Relaxed crystal structures

Zr4CoBi2 (I4/mcm), relaxed in r2SCAN:
{"group": "I4/mcm", "cell": {"a": 11.131, "c": 5.226}, "sites": [["Zr", "16k", 0.0816, 0.1966, 0], ["Co", "4a", 0, 0, 0.25], ["Bi", "8h", 0.1408, 0.6408, 0]]}

NaRhBi (P4/nmm), relaxed in r2SCAN:
{"group": "P4/nmm", "origin": 2, "cell": {"a": 4.342, "c": 7.341}, "sites": [["Na", "2c", 0.25, 0.25, 0.3206], ["Rh", "2a", 0.75, 0.25, 0], ["Bi", "2c", 0.25, 0.25, 0.7783]]}

NaRhBi (Pnma), relaxed in r2SCAN:
{"group": "Pnma", "cell": {"a": 7.994, "b": 4.596, "c": 7.258}, "sites": [["Na", "4c", 0.0218, 0.25, 0.6746], ["Rh", "4c", 0.3738, 0.25, 0.4429], ["Bi", "4c", 0.2036, 0.25, 0.1199]]}

CaRhBi (Pnma), no spin, relaxed in r2SCAN:
{"group": "Pnma", "cell": {"a": 7.54, "b": 4.702, "c": 7.86}, "sites": [["Ca", "4c", 0.007, 0.25, 0.7025], ["Rh", "4c", 0.3577, 0.25, 0.4381], ["Bi", "4c", 0.2152, 0.25, 0.1063]]}

CaRhBi (Pnma), no spin, relaxed in r2SCAN:
{"group": "Pnma", "cell": {"a": 7.417, "b": 4.708, "c": 7.936}, "sites": [["Ca", "4c", 0.0145, 0.25, 0.6989], ["Rh", "4c", 0.3064, 0.25, 0.4142], ["Bi", "4c", 0.1883, 0.25, 0.0884]]}

NaIrBi (P4/nmm), relaxed in r2SCAN:
{"group": "P4/nmm", "origin": 2, "cell": {"a": 4.328, "c": 7.314}, "sites": [["Na", "2c", 0.25, 0.25, 0.3131], ["Ir", "2a", 0.75, 0.25, 0], ["Bi", "2c", 0.25, 0.25, 0.7723]]}

Tm5Ni2Bi (I4/mcm), relaxed in r2SCAN:
{"group": "I4/mcm", "cell": {"a": 7.538, "c": 13.261}, "sites": [["Tm", "4c", 0, 0, 0], ["Tm", "16l", 0.1553, 0.6553, 0.1329], ["Ni", "8h", 0.3674, 0.8674, 0], ["Bi", "4a", 0, 0, 0.25]]}

Th5NiBi3 (P63/mcm), relaxed in r2SCAN:
{"group": "P6_3/mcm", "cell": {"a": 9.619, "c": 6.549}, "sites": [["Th", "4d", "1/3", "2/3", 0], ["Th", "6g", 0.2415, 0, 0.25], ["Ni", "2b", 0, 0, 0], ["Bi", "6g", 0.608, 0, 0.25]]}

CaRuBi (P4/nmm), relaxed in r2SCAN:
{"group": "P4/nmm", "origin": 2, "cell": {"a": 4.564, "c": 6.973}, "sites": [["Ca", "2c", 0.25, 0.25, 0.2895], ["Ru", "2a", 0.75, 0.25, 0], ["Bi", "2c", 0.25, 0.25, 0.7792]]}
